Relaxed structures: P4/mmm TiAl(110) on P63/mmc InSe(0001)

5 cells of TiAl(110) on 6 of InSe(0001), with [1-10] along [11-20]; the film is strained by +3.0% and +1.4% in the plane and −2.1% along its normal. The learned potential PET-MAD placed the film on the substrate, for up to three pairs of terminations. DFT then relaxed up to 6 Å on each side of the interface, with the rest of the substrate held and the rest of the film rigid, and the same atoms of each slab alone.

The interface (30 Al, 36 In, 36 Se and 30 Ti atoms), relaxed in r2SCAN+rVV10:
132
Lattice="4.0256 0 0 0 20.9178 0 0 0 48" pbc="T T F"
Se 0.006 2.33 6.867
Se 2.019 5.816 6.867
Se 0.006 9.303 6.867
Se 2.019 12.789 6.867
Se 0.006 16.275 6.867
Se 2.019 19.762 6.867
In 2.019 1.17 8.137
In 0.006 4.656 8.137
In 2.019 8.142 8.137
In 0.006 11.629 8.137
In 2.019 15.115 8.137
In 0.006 18.601 8.137
In 2.013 1.162 10.935
In 0 4.648 10.935
In 2.013 8.135 10.935
In 0 11.621 10.935
In 2.013 15.107 10.935
In 0 18.594 10.935
Se 0 2.324 12.202
Se 2.013 5.811 12.202
Se 0 9.297 12.202
Se 2.013 12.783 12.202
Se 0 16.269 12.202
Se 2.013 19.756 12.202
Se 2.013 1.162 15.331
Se 0 4.648 15.331
Se 2.013 8.135 15.331
Se 0 11.621 15.331
Se 2.013 15.107 15.331
Se 0 18.594 15.331
In 0 2.324 16.599
In 2.013 5.811 16.599
In 0 9.297 16.599
In 2.013 12.783 16.599
In 0 16.269 16.599
In 2.013 19.756 16.599
In 0 2.324 19.39
In 2.013 5.811 19.39
In 0 9.297 19.39
In 2.013 12.783 19.39
In 0 16.269 19.39
In 2.013 19.756 19.39
Se 2.013 1.162 20.658
Se 0 4.648 20.658
Se 2.013 8.135 20.658
Se 0 11.621 20.658
Se 2.013 15.107 20.658
Se 0 18.594 20.658
Se 0 2.324 23.787
Se 2.013 5.811 23.787
Se 0 9.297 23.787
Se 2.013 12.783 23.787
Se 0 16.269 23.787
Se 2.013 19.756 23.787
In 0.001 4.601 25.01
In 2.013 8.143 25.001
In 0.001 18.606 25.046
In 2.011 1.137 25.142
In 4.018 11.646 25.108
In 2.047 15.14 25.137
In 4.013 0.255 27.214
In 0.351 15.361 27.539
In 0.019 4.139 27.801
In 2.041 7.826 27.816
In 0.04 12.508 27.838
In 4.017 18.245 28.041
Se 2.033 5.431 29.051
Se 0.025 8.847 29.349
Se 0.022 2.021 29.489
Se 2.071 11.888 29.784
Se 2.011 19.904 29.833
Se 2.042 15.772 29.899
Ti 2.038 1.341 31.265
Ti 2.064 9.663 31.379
Ti 2.052 17.887 31.49
Al 0.033 3.39 31.641
Ti 2.047 5.436 31.628
Al 0.04 7.534 31.562
Ti 2.062 13.821 31.596
Al 0.033 20.047 31.568
Al 0.046 11.754 31.676
Al 0.052 15.86 31.673
Ti 0.034 1.195 33.417
Al 2.047 3.29 33.414
Al 2.053 7.589 33.388
Ti 0.04 9.655 33.441
Ti 0.041 18.029 33.429
Al 2.046 20.087 33.429
Ti 0.037 5.465 33.475
Al 2.056 11.701 33.495
Ti 0.044 13.785 33.5
Al 2.055 15.906 33.526
Ti 2.049 1.24 35.404
Al 0.037 3.325 35.356
Ti 2.051 5.45 35.378
Al 0.038 7.552 35.365
Ti 2.053 9.61 35.409
Al 0.04 11.7 35.403
Ti 2.054 13.812 35.421
Al 0.041 15.91 35.394
Ti 2.05 18.009 35.404
Al 0.038 20.088 35.379
Ti 0.039 1.257 37.321
Al 2.051 3.348 37.325
Ti 0.039 5.441 37.321
Al 2.051 7.532 37.325
Ti 0.039 9.624 37.321
Al 2.051 11.715 37.325
Ti 0.039 13.808 37.321
Al 2.051 15.899 37.325
Ti 0.039 17.991 37.321
Al 2.051 20.082 37.325
Ti 2.054 1.256 39.24
Ti 2.054 5.439 39.24
Ti 2.054 9.623 39.24
Ti 2.054 13.806 39.24
Ti 2.054 17.99 39.24
Al 0.039 3.348 39.282
Al 0.039 7.532 39.282
Al 0.039 11.715 39.282
Al 0.039 15.899 39.282
Al 0.039 20.082 39.282
Ti 0.037 1.258 41.157
Al 2.05 3.347 41.179
Ti 0.037 5.441 41.157
Al 2.05 7.53 41.179
Ti 0.037 9.625 41.157
Al 2.05 11.714 41.179
Ti 0.037 13.808 41.157
Al 2.05 15.897 41.179
Ti 0.037 17.992 41.157
Al 2.05 20.081 41.179

The strained slab of P4/mmm TiAl(110) alone (30 Al and 30 Ti atoms), relaxed in r2SCAN+rVV10:
60
Lattice="4.0256 0 0 0 20.9178 0 0 0 23.04" pbc="T T F"
Ti 2.047 1.246 6.716
Al 0.035 3.337 6.693
Ti 2.048 5.429 6.716
Al 0.035 7.521 6.693
Ti 2.047 9.613 6.716
Al 0.035 11.704 6.693
Ti 2.047 13.796 6.716
Al 0.035 15.888 6.693
Ti 2.047 17.98 6.716
Al 0.035 20.071 6.693
Ti 0.036 1.245 8.631
Al 2.049 3.337 8.57
Ti 0.036 5.429 8.631
Al 2.049 7.521 8.57
Ti 0.036 9.613 8.631
Al 2.049 11.704 8.57
Ti 0.036 13.796 8.631
Al 2.049 15.888 8.57
Ti 0.037 17.98 8.631
Al 2.049 20.071 8.57
Al 0.037 3.337 10.542
Al 0.037 7.521 10.542
Al 0.037 11.704 10.542
Al 0.037 15.888 10.542
Al 0.037 20.072 10.542
Ti 2.05 1.246 10.553
Ti 2.05 5.429 10.553
Ti 2.05 9.613 10.553
Ti 2.05 13.796 10.553
Ti 2.05 17.98 10.554
Ti 0.038 1.246 12.474
Al 2.05 3.337 12.478
Ti 0.038 5.43 12.474
Al 2.05 7.521 12.478
Ti 0.038 9.613 12.474
Al 2.05 11.704 12.478
Ti 0.038 13.797 12.474
Al 2.05 15.888 12.478
Ti 0.038 17.98 12.474
Al 2.05 20.071 12.478
Ti 2.052 1.244 14.393
Al 0.037 3.337 14.434
Ti 2.052 5.428 14.393
Al 0.037 7.521 14.434
Ti 2.052 9.611 14.393
Al 0.037 11.704 14.434
Ti 2.052 13.795 14.393
Al 0.037 15.888 14.434
Ti 2.052 17.979 14.393
Al 0.037 20.071 14.434
Ti 0.035 1.246 16.309
Al 2.049 3.336 16.332
Ti 0.035 5.43 16.309
Al 2.049 7.519 16.332
Ti 0.035 9.614 16.309
Al 2.049 11.703 16.332
Ti 0.035 13.797 16.309
Al 2.049 15.886 16.332
Ti 0.035 17.981 16.309
Al 2.049 20.07 16.332
